Relaxed structures from a DFT study of a neutral Pb atom on Si's site in clean Si(001)-2×1

They can include metastable forms and reference structures, such as a clean host or a free molecule. Learned potentials proposed many of the starting structures, and made any amorphous part.

A slab (H32PbSi223), relaxed in r2SCAN+rVV10 with the first 64 atoms held:
256
Lattice="15.3748 0 0 0 15.3748 0 0 0 32.5" pbc="T T F"
H 1.133 1.922 6
H 2.711 1.922 6
H 4.977 1.922 6
H 6.554 1.922 6
H 8.82 1.922 6
H 10.398 1.922 6
H 12.664 1.922 6
H 14.242 1.922 6
H 1.133 5.766 6
H 2.711 5.766 6
H 4.977 5.766 6
H 6.554 5.766 6
H 8.82 5.766 6
H 10.398 5.766 6
H 12.664 5.766 6
H 14.242 5.766 6
H 1.133 9.609 6
H 2.711 9.609 6
H 4.977 9.609 6
H 6.554 9.609 6
H 8.82 9.609 6
H 10.398 9.609 6
H 12.664 9.609 6
H 14.242 9.609 6
H 1.133 13.453 6
H 2.711 13.453 6
H 4.977 13.453 6
H 6.554 13.453 6
H 8.82 13.453 6
H 10.398 13.453 6
H 12.664 13.453 6
H 14.242 13.453 6
Si 0 1.922 6.968
Si 3.844 1.922 6.968
Si 7.687 1.922 6.968
Si 11.531 1.922 6.968
Si 0 5.766 6.968
Si 3.844 5.766 6.968
Si 7.687 5.766 6.968
Si 11.531 5.766 6.968
Si 0 9.609 6.968
Si 3.844 9.609 6.968
Si 7.687 9.609 6.968
Si 11.531 9.609 6.968
Si 0 13.453 6.968
Si 3.844 13.453 6.968
Si 7.687 13.453 6.968
Si 11.531 13.453 6.968
Si 0 0 8.327
Si 3.844 0 8.327
Si 7.687 0 8.327
Si 11.531 0 8.327
Si 0 3.844 8.327
Si 3.844 3.844 8.327
Si 7.687 3.844 8.327
Si 11.531 3.844 8.327
Si 0 7.687 8.327
Si 3.844 7.687 8.327
Si 7.687 7.687 8.327
Si 11.531 7.687 8.327
Si 0 11.531 8.327
Si 3.844 11.531 8.327
Si 7.687 11.531 8.327
Si 11.531 11.531 8.327
Si 1.922 0.002 9.679
Si 5.766 0 9.689
Si 9.609 0.001 9.68
Si 13.453 0 9.689
Si 1.922 3.844 9.68
Si 5.765 3.844 9.688
Si 9.609 3.844 9.681
Si 13.453 3.844 9.689
Si 1.922 7.687 9.68
Si 5.766 7.687 9.688
Si 9.61 7.687 9.681
Si 13.453 7.687 9.689
Si 1.921 11.529 9.679
Si 5.765 11.531 9.689
Si 9.609 11.531 9.68
Si 13.453 11.531 9.689
Si 1.922 1.923 11.035
Si 9.609 1.922 11.036
Si 1.922 5.766 11.035
Si 9.609 5.766 11.036
Si 1.922 9.608 11.035
Si 9.609 9.609 11.036
Si 1.922 13.453 11.028
Si 9.609 13.453 11.034
Si 5.765 1.922 11.05
Si 13.453 1.922 11.05
Si 5.765 5.766 11.051
Si 13.453 5.766 11.051
Si 5.765 9.609 11.05
Si 13.454 9.609 11.05
Si 5.765 13.453 11.051
Si 13.454 13.453 11.051
Si 0.01 1.923 12.401
Si 3.835 1.924 12.402
Si 7.695 1.921 12.402
Si 11.523 1.923 12.402
Si 0.01 5.765 12.402
Si 3.834 5.766 12.402
Si 7.696 5.766 12.402
Si 11.522 5.766 12.403
Si 0.009 9.607 12.402
Si 3.834 9.608 12.401
Si 7.695 9.608 12.402
Si 11.523 9.61 12.402
Si 0.014 13.454 12.397
Si 3.83 13.451 12.397
Si 7.697 13.453 12.401
Si 11.522 13.454 12.401
Si 0.014 0 13.758
Si 7.696 -0.001 13.761
Si 11.513 0.001 13.76
Si 0.018 3.844 13.762
Si 3.833 3.846 13.763
Si 7.704 3.843 13.761
Si 11.522 3.845 13.763
Si 0.011 7.685 13.763
Si 3.826 7.687 13.762
Si 7.696 7.687 13.763
Si 11.515 7.688 13.761
Si 0.025 11.533 13.755
Si 3.83 11.531 13.758
Si 7.705 11.531 13.76
Si 11.523 11.532 13.761
Si 3.819 15.373 13.755
Si 9.604 0.001 15.148
Si 13.452 -0.001 15.085
Si 5.77 3.844 15.093
Si 9.613 3.842 15.148
Si 13.459 3.845 15.094
Si 5.759 7.686 15.094
Si 9.605 7.689 15.148
Si 13.449 7.687 15.093
Si 5.766 11.532 15.085
Si 9.614 11.531 15.148
Si 13.467 11.54 15.082
Si 5.752 15.366 15.082
Si 1.917 0.003 15.152
Si 1.926 3.844 15.152
Si 1.919 7.687 15.152
Si 1.927 11.528 15.152
Si 5.748 1.911 16.424
Si 13.457 1.917 16.433
Si 5.766 5.766 16.445
Si 13.453 5.766 16.445
Si 5.761 9.614 16.433
Si 13.47 9.62 16.424
Si 5.76 13.449 16.436
Si 13.459 13.457 16.436
Si 1.918 1.925 16.528
Si 9.606 1.923 16.521
Si 1.922 5.765 16.524
Si 9.61 5.766 16.517
Si 1.925 9.605 16.528
Si 9.614 9.609 16.521
Si 1.921 13.453 16.519
Si 9.61 13.453 16.518
Si 3.884 1.92 17.845
Si 7.623 1.905 17.818
Si 11.579 1.914 17.831
Si 15.327 1.927 17.846
Si 3.885 5.759 17.845
Si 7.652 5.768 17.842
Si 11.567 5.764 17.842
Si 15.334 5.771 17.845
Si 3.891 9.602 17.846
Si 7.64 9.617 17.831
Si 11.596 9.628 17.818
Si 15.334 9.611 17.845
Si 3.882 13.448 17.84
Si 7.642 13.448 17.831
Si 11.577 13.458 17.832
Si 15.336 13.457 17.84
Si 11.61 -0.001 19.2
Si 15.336 0.004 19.203
Si 3.878 3.841 19.212
Si 7.558 3.826 19.17
Si 11.574 3.834 19.194
Si 15.276 3.854 19.206
Si 3.942 7.677 19.207
Si 7.645 7.698 19.194
Si 11.662 7.706 19.169
Si 15.34 7.689 19.211
Si 3.882 11.527 19.202
Si 7.611 11.533 19.2
Si 11.58 11.541 19.192
Si 15.293 11.536 19.2
Si 3.924 15.369 19.199
Si 7.64 15.366 19.191
Si 9.546 3.649 20.33
Si 9.674 7.883 20.328
Si 1.95 0 20.437
Si 1.883 3.838 20.434
Si 1.96 7.692 20.434
Si 1.893 11.529 20.436
Si 9.596 11.569 20.426
Si 9.623 15.338 20.424
Si 13.477 0.004 20.677
Si 5.733 3.841 20.703
Si 13.413 3.856 20.702
Si 5.806 7.675 20.702
Si 13.486 7.69 20.703
Si 5.741 11.526 20.676
Si 13.427 11.54 20.678
Si 5.791 15.367 20.677
Si 9.591 1.845 21.766
Si 1.917 1.921 21.775
Si 1.922 5.765 21.753
Pb 9.609 5.766 21.837
Si 1.928 9.61 21.775
Si 9.627 9.686 21.766
Si 1.924 13.451 21.767
Si 9.607 13.454 21.779
Si 5.766 1.908 22.087
Si 13.447 1.927 22.081
Si 5.745 5.759 22.134
Si 13.473 5.772 22.133
Si 5.772 9.605 22.081
Si 13.453 9.622 22.086
Si 5.769 13.445 22.081
Si 13.449 13.461 22.084
Si 3.729 1.811 23.322
Si 11.395 1.886 23.276
Si 0.103 2.031 23.322
Si 7.797 2 23.326
Si 0.145 5.659 23.312
Si 3.698 5.87 23.314
Si 3.739 9.499 23.323
Si 11.422 9.533 23.325
Si 7.824 9.644 23.278
Si 0.114 9.721 23.321
Si 0.112 13.348 23.311
Si 7.798 13.309 23.327
Si 3.732 13.553 23.315
Si 11.419 13.602 23.323
Si 7.579 5.627 23.655
Si 11.64 5.907 23.653
Si 0.992 0.002 24.05
Si 10.543 11.565 24.046
Si 2.838 3.835 24.06
Si 10.592 3.925 24.132
Si 8.628 7.607 24.135
Si 1.003 7.696 24.058
Si 2.851 11.526 24.058
Si 8.676 15.344 24.053
Si 10.896 0.06 24.756
Si 0.621 3.844 24.78
Si 3.219 7.686 24.78
Si 0.629 11.536 24.775
Si 8.326 11.473 24.752
Si 3.211 15.368 24.771
Si 8.335 3.744 24.881
Si 10.888 7.789 24.883

A slab (H32PbSi223), relaxed in r2SCAN+rVV10 with the first 64 atoms held:
256
Lattice="15.3748 0 0 0 15.3748 0 0 0 32.5" pbc="T T F"
H 1.133 1.922 6
H 2.711 1.922 6
H 4.977 1.922 6
H 6.554 1.922 6
H 8.82 1.922 6
H 10.398 1.922 6
H 12.664 1.922 6
H 14.242 1.922 6
H 1.133 5.766 6
H 2.711 5.766 6
H 4.977 5.766 6
H 6.554 5.766 6
H 8.82 5.766 6
H 10.398 5.766 6
H 12.664 5.766 6
H 14.242 5.766 6
H 1.133 9.609 6
H 2.711 9.609 6
H 4.977 9.609 6
H 6.554 9.609 6
H 8.82 9.609 6
H 10.398 9.609 6
H 12.664 9.609 6
H 14.242 9.609 6
H 1.133 13.453 6
H 2.711 13.453 6
H 4.977 13.453 6
H 6.554 13.453 6
H 8.82 13.453 6
H 10.398 13.453 6
H 12.664 13.453 6
H 14.242 13.453 6
Si 0 1.922 6.968
Si 3.844 1.922 6.968
Si 7.687 1.922 6.968
Si 11.531 1.922 6.968
Si 0 5.766 6.968
Si 3.844 5.766 6.968
Si 7.687 5.766 6.968
Si 11.531 5.766 6.968
Si 0 9.609 6.968
Si 3.844 9.609 6.968
Si 7.687 9.609 6.968
Si 11.531 9.609 6.968
Si 0 13.453 6.968
Si 3.844 13.453 6.968
Si 7.687 13.453 6.968
Si 11.531 13.453 6.968
Si 0 0 8.327
Si 3.844 0 8.327
Si 7.687 0 8.327
Si 11.531 0 8.327
Si 0 3.844 8.327
Si 3.844 3.844 8.327
Si 7.687 3.844 8.327
Si 11.531 3.844 8.327
Si 0 7.687 8.327
Si 3.844 7.687 8.327
Si 7.687 7.687 8.327
Si 11.531 7.687 8.327
Si 0 11.531 8.327
Si 3.844 11.531 8.327
Si 7.687 11.531 8.327
Si 11.531 11.531 8.327
Si 1.921 0.002 9.679
Si 5.765 0 9.689
Si 9.609 0 9.68
Si 13.453 0 9.689
Si 1.922 3.844 9.68
Si 5.766 3.844 9.688
Si 9.61 3.844 9.681
Si 13.453 3.844 9.689
Si 1.922 7.687 9.68
Si 5.765 7.687 9.688
Si 9.609 7.687 9.681
Si 13.453 7.687 9.689
Si 1.922 11.529 9.679
Si 5.766 11.531 9.689
Si 9.609 11.531 9.68
Si 13.453 11.531 9.689
Si 1.922 1.924 11.035
Si 9.609 1.922 11.036
Si 1.922 5.766 11.035
Si 9.609 5.766 11.036
Si 1.922 9.608 11.035
Si 9.609 9.609 11.036
Si 1.922 13.453 11.028
Si 9.609 13.453 11.035
Si 5.765 1.922 11.05
Si 13.454 1.922 11.051
Si 5.765 5.765 11.051
Si 13.453 5.766 11.051
Si 5.765 9.609 11.05
Si 13.453 9.609 11.051
Si 5.765 13.453 11.051
Si 13.454 13.453 11.051
Si 0.01 1.923 12.402
Si 3.834 1.923 12.401
Si 7.696 1.922 12.402
Si 11.523 1.922 12.402
Si 0.01 5.765 12.402
Si 3.834 5.766 12.402
Si 7.696 5.765 12.402
Si 11.523 5.766 12.402
Si 0.01 9.608 12.401
Si 3.834 9.608 12.402
Si 7.695 9.609 12.402
Si 11.523 9.609 12.402
Si 0.014 13.451 12.397
Si 3.83 13.455 12.397
Si 7.697 13.453 12.401
Si 11.522 13.453 12.401
Si 3.83 0.001 13.758
Si 7.705 0 13.76
Si 11.523 0 13.761
Si 0.011 3.845 13.763
Si 3.826 3.845 13.762
Si 7.696 3.844 13.763
Si 11.515 3.844 13.761
Si 0.018 7.686 13.762
Si 3.833 7.686 13.763
Si 7.703 7.687 13.761
Si 11.522 7.687 13.763
Si 0.014 11.53 13.758
Si 3.819 11.534 13.755
Si 7.696 11.531 13.761
Si 11.513 11.531 13.76
Si 0.025 15.372 13.755
Si 5.767 -0.001 15.085
Si 9.615 0.001 15.148
Si 5.759 3.845 15.094
Si 9.606 3.842 15.148
Si 13.449 3.844 15.093
Si 5.77 7.687 15.093
Si 9.612 7.689 15.148
Si 13.459 7.686 15.094
Si 5.752 11.54 15.082
Si 9.604 11.53 15.148
Si 13.452 11.532 15.085
Si 13.467 15.365 15.081
Si 1.927 0.003 15.152
Si 1.918 3.844 15.152
Si 1.926 7.687 15.152
Si 1.917 11.528 15.152
Si 5.761 1.917 16.433
Si 13.47 1.911 16.423
Si 5.766 5.765 16.446
Si 13.453 5.766 16.446
Si 5.749 9.621 16.424
Si 13.457 9.614 16.433
Si 13.459 13.449 16.436
Si 5.76 13.457 16.437
Si 1.925 1.926 16.527
Si 9.614 1.922 16.522
Si 1.922 5.766 16.524
Si 9.609 5.765 16.517
Si 1.919 9.605 16.528
Si 9.605 9.608 16.522
Si 1.922 13.453 16.519
Si 9.61 13.453 16.518
Si 3.891 1.928 17.846
Si 7.639 1.915 17.83
Si 11.596 1.903 17.818
Si 15.334 1.921 17.844
Si 3.885 5.771 17.846
Si 7.652 5.764 17.842
Si 11.567 5.767 17.842
Si 15.334 5.76 17.845
Si 3.885 9.611 17.845
Si 7.623 9.628 17.819
Si 11.579 9.616 17.83
Si 15.327 9.604 17.846
Si 11.577 13.447 17.832
Si 15.336 13.449 17.84
Si 3.882 13.457 17.84
Si 7.642 13.459 17.832
Si 3.882 0.004 19.202
Si 7.61 0 19.2
Si 7.645 3.834 19.194
Si 11.662 3.825 19.169
Si 15.34 3.842 19.211
Si 3.942 3.853 19.207
Si 3.879 7.689 19.212
Si 7.557 7.706 19.17
Si 11.573 7.697 19.194
Si 15.276 7.678 19.206
Si 3.925 11.536 19.2
Si 7.639 11.541 19.192
Si 11.609 11.531 19.199
Si 15.336 11.527 19.202
Si 11.58 15.365 19.192
Si 15.293 15.371 19.199
Si 9.674 3.648 20.328
Si 9.545 7.883 20.329
Si 1.893 0.002 20.436
Si 1.96 3.838 20.434
Si 1.883 7.693 20.434
Si 1.95 11.53 20.436
Si 9.623 11.568 20.425
Si 9.596 15.338 20.425
Si 5.741 0.004 20.676
Si 13.486 3.841 20.702
Si 5.806 3.857 20.703
Si 5.733 7.69 20.703
Si 13.413 7.675 20.702
Si 5.791 11.539 20.678
Si 13.478 11.527 20.675
Si 13.427 15.366 20.677
Si 9.626 1.845 21.766
Si 1.928 1.921 21.776
Si 1.922 5.766 21.753
Pb 9.608 5.765 21.836
Si 1.916 9.61 21.776
Si 9.592 9.686 21.766
Si 1.922 13.453 21.766
Si 9.609 13.453 21.779
Si 5.772 1.925 22.081
Si 13.454 1.91 22.087
Si 5.745 5.772 22.134
Si 13.473 5.759 22.133
Si 5.765 9.622 22.088
Si 13.447 9.605 22.08
Si 13.45 13.443 22.082
Si 5.768 13.463 22.082
Si 0.114 1.808 23.321
Si 7.824 1.886 23.278
Si 3.74 2.033 23.325
Si 11.423 2.002 23.324
Si 3.697 5.662 23.313
Si 0.146 5.869 23.311
Si 0.103 9.498 23.323
Si 7.796 9.53 23.326
Si 11.395 9.647 23.277
Si 3.729 9.723 23.322
Si 11.421 13.307 23.324
Si 3.73 13.353 23.313
Si 0.113 13.555 23.311
Si 7.798 13.598 23.326
Si 11.639 5.626 23.653
Si 7.578 5.904 23.655
Si 8.675 11.561 24.048
Si 10.546 15.345 24.044
Si 2.849 0.006 24.058
Si 1.004 3.833 24.059
Si 8.628 3.924 24.134
Si 10.593 7.608 24.132
Si 2.838 7.698 24.059
Si 0.992 11.526 24.054
Si 8.329 0.059 24.752
Si 3.22 3.847 24.78
Si 0.621 7.685 24.78
Si 3.212 11.54 24.774
Si 10.894 11.473 24.753
Si 0.627 15.367 24.776
Si 10.887 3.744 24.883
Si 8.335 7.787 24.88

A slab (H32PbSi223), relaxed in r2SCAN+rVV10 with the first 64 atoms held:
256
Lattice="15.3748 0 0 0 15.3748 0 0 0 32.5" pbc="T T F"
H 1.133 1.922 6
H 2.711 1.922 6
H 4.977 1.922 6
H 6.554 1.922 6
H 8.82 1.922 6
H 10.398 1.922 6
H 12.664 1.922 6
H 14.242 1.922 6
H 1.133 5.766 6
H 2.711 5.766 6
H 4.977 5.766 6
H 6.554 5.766 6
H 8.82 5.766 6
H 10.398 5.766 6
H 12.664 5.766 6
H 14.242 5.766 6
H 1.133 9.609 6
H 2.711 9.609 6
H 4.977 9.609 6
H 6.554 9.609 6
H 8.82 9.609 6
H 10.398 9.609 6
H 12.664 9.609 6
H 14.242 9.609 6
H 1.133 13.453 6
H 2.711 13.453 6
H 4.977 13.453 6
H 6.554 13.453 6
H 8.82 13.453 6
H 10.398 13.453 6
H 12.664 13.453 6
H 14.242 13.453 6
Si 0 1.922 6.968
Si 3.844 1.922 6.968
Si 7.687 1.922 6.968
Si 11.531 1.922 6.968
Si 0 5.766 6.968
Si 3.844 5.766 6.968
Si 7.687 5.766 6.968
Si 11.531 5.766 6.968
Si 0 9.609 6.968
Si 3.844 9.609 6.968
Si 7.687 9.609 6.968
Si 11.531 9.609 6.968
Si 0 13.453 6.968
Si 3.844 13.453 6.968
Si 7.687 13.453 6.968
Si 11.531 13.453 6.968
Si 0 0 8.327
Si 3.844 0 8.327
Si 7.687 0 8.327
Si 11.531 0 8.327
Si 0 3.844 8.327
Si 3.844 3.844 8.327
Si 7.687 3.844 8.327
Si 11.531 3.844 8.327
Si 0 7.687 8.327
Si 3.844 7.687 8.327
Si 7.687 7.687 8.327
Si 11.531 7.687 8.327
Si 0 11.531 8.327
Si 3.844 11.531 8.327
Si 7.687 11.531 8.327
Si 11.531 11.531 8.327
Si 1.922 0 9.681
Si 5.766 0 9.687
Si 9.609 0 9.681
Si 13.453 0 9.682
Si 1.922 3.843 9.681
Si 5.765 3.843 9.689
Si 9.609 3.843 9.681
Si 13.453 3.843 9.688
Si 1.922 7.687 9.681
Si 5.766 7.687 9.688
Si 9.609 7.687 9.681
Si 13.453 7.687 9.687
Si 1.922 11.532 9.681
Si 5.765 11.531 9.689
Si 9.609 11.532 9.681
Si 13.453 11.532 9.688
Si 1.922 1.921 11.037
Si 5.766 1.92 11.05
Si 9.609 1.921 11.037
Si 13.453 1.917 11.044
Si 1.922 5.765 11.037
Si 9.609 5.765 11.037
Si 13.453 5.766 11.049
Si 1.922 9.61 11.037
Si 9.609 9.61 11.037
Si 13.453 9.609 11.049
Si 1.922 13.454 11.037
Si 5.766 13.454 11.05
Si 9.609 13.454 11.037
Si 13.453 13.458 11.044
Si 5.766 5.765 11.05
Si 5.766 9.609 11.05
Si 0.005 1.916 12.398
Si 3.837 1.921 12.403
Si 7.694 1.919 12.403
Si 11.527 1.916 12.397
Si 0.007 5.765 12.402
Si 3.836 5.765 12.402
Si 7.695 5.765 12.403
Si 11.524 5.765 12.401
Si 0.007 9.609 12.402
Si 3.836 9.61 12.402
Si 7.695 9.609 12.402
Si 11.524 9.61 12.401
Si 0.005 13.459 12.398
Si 3.837 13.455 12.403
Si 7.694 13.455 12.403
Si 11.526 13.459 12.397
Si 0.009 0 13.767
Si 3.828 0 13.766
Si 7.695 0 13.767
Si 11.514 0 13.765
Si 0.009 3.836 13.752
Si 3.836 3.842 13.761
Si 7.704 3.842 13.76
Si 11.531 3.837 13.753
Si 0.007 7.687 13.762
Si 3.826 7.688 13.761
Si 7.697 7.687 13.762
Si 11.516 7.688 13.76
Si 0.009 11.538 13.752
Si 3.836 11.533 13.761
Si 7.704 11.532 13.76
Si 11.53 11.539 13.752
Si 5.76 0 15.103
Si 13.447 0 15.099
Si 1.917 3.831 15.132
Si 5.771 3.843 15.097
Si 9.624 3.83 15.131
Si 13.459 3.843 15.096
Si 1.916 7.687 15.147
Si 5.76 7.687 15.093
Si 9.607 7.687 15.146
Si 13.447 7.687 15.097
Si 1.917 11.543 15.132
Si 5.771 11.532 15.097
Si 9.624 11.544 15.131
Si 13.458 11.532 15.096
Si 1.92 0 15.154
Si 9.602 0 15.154
Si 13.452 1.923 16.447
Si 5.766 5.767 16.443
Si 13.453 5.765 16.447
Si 5.766 9.608 16.443
Si 13.453 9.61 16.447
Si 13.452 13.452 16.447
Si 1.925 1.924 16.523
Si 5.765 1.924 16.452
Si 9.606 1.924 16.523
Si 1.907 5.747 16.496
Si 9.626 5.747 16.495
Si 1.906 9.627 16.496
Si 9.626 9.628 16.495
Si 1.925 13.451 16.523
Si 5.765 13.451 16.452
Si 9.606 13.451 16.523
Si 11.567 1.924 17.843
Si 15.338 1.924 17.842
Si 3.86 5.739 17.812
Si 7.673 5.739 17.809
Si 11.57 5.765 17.844
Si 15.336 5.767 17.843
Si 3.86 9.635 17.812
Si 7.673 9.636 17.809
Si 11.57 9.608 17.844
Si 15.336 9.609 17.843
Si 11.567 13.45 17.843
Si 15.337 13.451 17.842
Si 3.885 1.925 17.853
Si 7.645 1.926 17.853
Si 3.885 13.449 17.853
Si 7.645 13.45 17.853
Si 3.783 7.687 19.091
Si 7.816 7.688 19.083
Si 3.929 0 19.212
Si 7.649 0 19.213
Si 11.607 0 19.197
Si 15.345 0 19.198
Si 3.877 3.847 19.22
Si 7.603 3.848 19.217
Si 11.563 3.845 19.205
Si 15.292 3.846 19.202
Si 11.634 7.687 19.21
Si 15.328 7.688 19.211
Si 3.877 11.528 19.219
Si 7.602 11.527 19.217
Si 11.562 11.529 19.206
Si 15.292 11.529 19.202
Si 1.952 0 20.445
Si 9.637 -0.001 20.446
Si 1.888 3.846 20.449
Si 9.579 3.843 20.449
Si 1.887 11.531 20.448
Si 9.578 11.531 20.449
Si 1.921 7.688 20.456
Si 9.68 7.687 20.459
Si 5.794 0 20.698
Si 13.481 0 20.66
Si 5.735 3.809 20.707
Si 13.423 3.845 20.676
Pb 5.813 7.688 20.741
Si 13.486 7.688 20.68
Si 13.423 11.529 20.676
Si 5.735 11.565 20.707
Si 1.916 1.922 21.778
Si 9.606 1.921 21.781
Si 1.938 5.762 21.792
Si 9.6 5.757 21.794
Si 1.937 9.615 21.792
Si 9.6 9.616 21.794
Si 1.915 13.454 21.78
Si 9.606 13.453 21.781
Si 5.764 1.903 22.106
Si 13.45 1.915 22.065
Si 13.457 5.766 22.083
Si 13.457 9.609 22.082
Si 5.763 13.472 22.107
Si 13.45 13.46 22.065
Si 5.767 5.578 22.274
Si 5.766 9.797 22.274
Si 3.715 1.821 23.338
Si 11.428 1.809 23.309
Si 0.095 2.021 23.313
Si 7.809 2.028 23.344
Si 0.112 5.654 23.329
Si 11.426 5.866 23.326
Si 11.426 9.511 23.325
Si 0.113 9.718 23.328
Si 7.808 13.345 23.344
Si 0.094 13.351 23.315
Si 3.714 13.555 23.339
Si 11.429 13.569 23.31
Si 7.84 5.608 23.408
Si 3.706 5.829 23.403
Si 3.705 9.546 23.402
Si 7.839 9.764 23.408
Si 8.7 -0.001 24.059
Si 2.786 3.818 24.124
Si 10.568 3.829 24.078
Si 0.985 7.686 24.079
Si 8.673 7.686 24.095
Si 10.569 11.548 24.078
Si 2.784 11.558 24.123
Si 0.982 15.373 24.061
Si 3.2 0.001 24.787
Si 10.922 0.001 24.778
Si 0.557 3.824 24.795
Si 8.371 3.802 24.849
Si 3.2 7.688 24.813
Si 10.902 7.689 24.764
Si 0.555 11.547 24.796
Si 8.373 11.571 24.848
